Relaxed structures: AgGa2AsSe2

In AgGa2AsSe2, every As atom was replaced by P, Sb or Bi. Each began in the structure of AgGa2AsSe2, and the atoms and the lattice relaxed within its symmetry.

AgGa2AsSe2 (I-4m2), relaxed in PBEsol (VASP):
{"group": "I-4m2", "cell": {"a": 3.985, "c": 18.009}, "sites": [["Ag", "2a", 0, 0, 0], ["As", "2c", 0, 0.5, 0.25], ["Ga", "4e", 0, 0, 0.3283], ["Se", "4f", 0, 0.5, 0.5922]]}

AgGa2SbSe2 (I-4m2), relaxed in PBEsol (VASP):
{"group": "I-4m2", "cell": {"a": 4.148, "c": 18.092}, "sites": [["Ag", "2a", 0, 0, 0], ["Ga", "4e", 0, 0, 0.3367], ["Sb", "2c", 0, 0.5, 0.25], ["Se", "4f", 0, 0.5, 0.5866]]}

AgGa2BiSe2 (I-4m2), relaxed in PBEsol (VASP):
{"group": "I-4m2", "cell": {"a": 4.208, "c": 18.214}, "sites": [["Ag", "2a", 0, 0, 0], ["Bi", "2c", 0, 0.5, 0.25], ["Ga", "4e", 0, 0, 0.3409], ["Se", "4f", 0, 0.5, 0.5839]]}

AgGa2SbSe2 (I-4m2), held on the lattice of AgGa2AsSe2, relaxed in r2SCAN (VASP):
{"group": "I-4m2", "cell": {"a": 3.988, "c": 18.285}, "sites": [["Ag", "2a", 0, 0, 0], ["Ga", "4e", 0, 0, 0.3361], ["Sb", "2c", 0, 0.5, 0.25], ["Se", "4f", 0, 0.5, 0.5887]]}

AgGa2SbSe2 (I-4m2), held on the lattice of AgGa2AsSe2, relaxed in PBEsol (VASP):
{"group": "I-4m2", "cell": {"a": 3.99, "c": 17.976}, "sites": [["Ag", "2a", 0, 0, 0], ["Ga", "4e", 0, 0, 0.3371], ["Sb", "2c", 0, 0.5, 0.25], ["Se", "4f", 0, 0.5, 0.5866]]}
